Relaxed structures: Fm-3m ScSe(100) on P63/mmc Zr(0001)

3 cells of ScSe(100) on 5 of Zr(0001), with [001] along [1-100]; the film is strained by +2.8% and −1.1% in the plane and +0.0% along its normal. The learned potential PET-MAD placed the film on the substrate, for up to three pairs of terminations. DFT then relaxed up to 6 Å on each side of the interface, with the rest of the substrate held and the rest of the film rigid, and the same atoms of each slab alone.

The interface (15 Sc, 15 Se and 25 Zr atoms), relaxed in r2SCAN+rVV10:
55
Lattice="0 5.6055 0 -8.0908 -2.8027 0 0 0 38.4" pbc="T T F"
Zr -6.484 -1.869 7.376
Zr -4.866 0.934 7.376
Zr -1.63 0.934 7.376
Zr -3.248 3.737 7.376
Zr -0.012 3.737 7.376
Zr -4.854 -0.936 9.803
Zr -6.472 1.866 9.803
Zr -3.236 1.866 9.803
Zr 0.001 1.866 9.803
Zr -1.617 4.669 9.803
Zr -6.473 -1.869 12.411
Zr -4.854 0.934 12.411
Zr -1.618 0.934 12.411
Zr -3.236 3.737 12.411
Zr 0 3.737 12.411
Zr -8.085 -0.899 14.977
Zr -4.8 -0.895 15.032
Zr -6.495 1.843 15.022
Zr -3.312 1.892 14.996
Zr -1.607 4.63 14.955
Zr -6.443 -1.805 17.431
Zr -1.644 0.873 17.398
Zr -8.089 0.933 17.596
Zr -4.947 0.99 17.608
Zr -3.162 3.704 17.56
Se -6.68 -0.349 19.84
Se -1.369 5.05 19.867
Se -4.028 2.357 19.963
Sc -4.011 -0.442 20.292
Sc -1.284 2.278 20.255
Sc -6.784 2.422 20.258
Sc -6.727 -0.427 22.661
Sc -4.024 2.333 22.7
Sc -1.324 5.098 22.653
Se -4.026 -0.468 22.897
Se -1.328 2.309 22.881
Se -6.719 2.365 22.883
Se -6.721 -0.471 25.542
Sc -4.024 -0.471 25.542
Sc -6.721 2.332 25.542
Se -4.024 2.332 25.542
Sc -1.327 2.332 25.542
Se -1.327 5.135 25.542
Se -4.029 -0.481 28.188
Se -6.726 2.322 28.188
Se -1.332 2.322 28.188
Sc -6.724 -0.481 28.324
Sc -4.028 2.322 28.324
Sc -1.331 5.125 28.324
Sc -4.03 -0.476 30.75
Sc -6.727 2.327 30.75
Sc -1.333 2.327 30.75
Se -6.727 -0.477 31.1
Se -4.03 2.326 31.1
Se -1.333 5.128 31.1

The strained slab of Fm-3m ScSe(100) alone (15 Sc and 15 Se atoms), relaxed in r2SCAN+rVV10:
30
Lattice="0 5.6055 0 -8.0908 -2.8027 0 0 0 25.6" pbc="T T F"
Se -6.731 -0.47 7.134
Se -4.035 2.333 7.134
Se -1.338 5.135 7.134
Sc -4.035 -0.47 7.575
Sc -6.731 2.333 7.575
Sc -1.338 2.333 7.575
Sc -6.73 -0.471 9.922
Sc -4.033 2.332 9.922
Sc -1.336 5.135 9.922
Se -4.033 -0.47 10.154
Se -6.73 2.332 10.154
Se -1.336 2.332 10.154
Se -6.728 -0.465 12.804
Sc -4.031 -0.465 12.804
Sc -6.728 2.338 12.804
Se -4.031 2.338 12.804
Sc -1.334 2.338 12.804
Se -1.334 5.14 12.804
Se -4.036 -0.475 15.45
Se -6.733 2.327 15.45
Se -1.339 2.327 15.45
Sc -6.732 -0.475 15.585
Sc -4.035 2.328 15.585
Sc -1.338 5.13 15.585
Sc -4.037 -0.47 18.012
Sc -6.734 2.332 18.012
Sc -1.34 2.333 18.012
Se -6.735 -0.472 18.362
Se -4.038 2.331 18.362
Se -1.341 5.134 18.362
